Relaxed structures: Fd-3m Si(100) on Cmcm Sr2Ta2O7(010)

3 cells of Si(100) on 2 of Sr2Ta2O7(010), with [011] along [100]; the film is strained by +3.0% and −1.2% in the plane and −0.7% along its normal. The learned potential PET-MAD placed the film on the substrate, for up to three pairs of terminations. DFT then relaxed up to 6 Å on each side of the interface, with the rest of the substrate held and the rest of the film rigid, and the same atoms of each slab alone.

The strained slab of Fd-3m Si(100) alone (H6Si51), relaxed in r2SCAN+rVV10:
57
Lattice="3.9549 0 0 0 11.3787 0 0 0 35.84" pbc="T T F"
Si 0.783 0.824 6.525
Si 0.783 4.617 6.526
Si 0.784 8.41 6.526
Si 0.037 2.72 7.7
Si 0.037 6.513 7.7
Si 0.038 10.306 7.7
Si 2.044 2.719 9.056
Si 2.044 6.511 9.056
Si 2.044 10.304 9.056
Si 2.038 0.822 10.44
Si 2.038 4.615 10.44
Si 2.038 8.408 10.44
Si 0.062 0.82 11.771
Si 0.062 4.613 11.771
Si 0.062 8.406 11.771
Si 0.062 2.717 13.148
Si 0.062 6.51 13.148
Si 0.062 10.303 13.148
Si 2.039 2.717 14.467
Si 2.039 6.51 14.467
Si 2.039 10.303 14.467
Si 2.04 0.82 15.844
Si 2.04 4.613 15.844
Si 2.04 8.406 15.844
Si 0.062 0.82 17.163
Si 0.062 4.613 17.163
Si 0.062 8.406 17.163
Si 0.062 2.717 18.54
Si 0.062 6.51 18.54
Si 0.062 10.303 18.54
Si 2.039 2.717 19.859
Si 2.039 6.51 19.859
Si 2.039 10.303 19.859
Si 2.04 0.82 21.236
Si 2.04 4.613 21.236
Si 2.04 8.406 21.236
Si 0.062 0.82 22.555
Si 0.062 4.613 22.555
Si 0.062 8.406 22.555
Si 0.061 2.718 23.93
Si 0.061 6.511 23.93
Si 0.061 10.304 23.93
Si 2.037 2.697 25.248
Si 2.037 6.49 25.248
Si 2.037 10.283 25.248
Si 2.036 0.799 26.625
Si 2.036 4.592 26.625
Si 2.036 8.385 26.625
Si 0.059 1.12 27.876
Si 0.059 4.913 27.876
Si 0.059 8.706 27.876
H 0.051 2.595 28.065
H 0.051 6.388 28.065
H 0.051 10.181 28.065
H 0.063 0.604 29.266
H 0.063 4.396 29.266
H 0.063 8.189 29.266
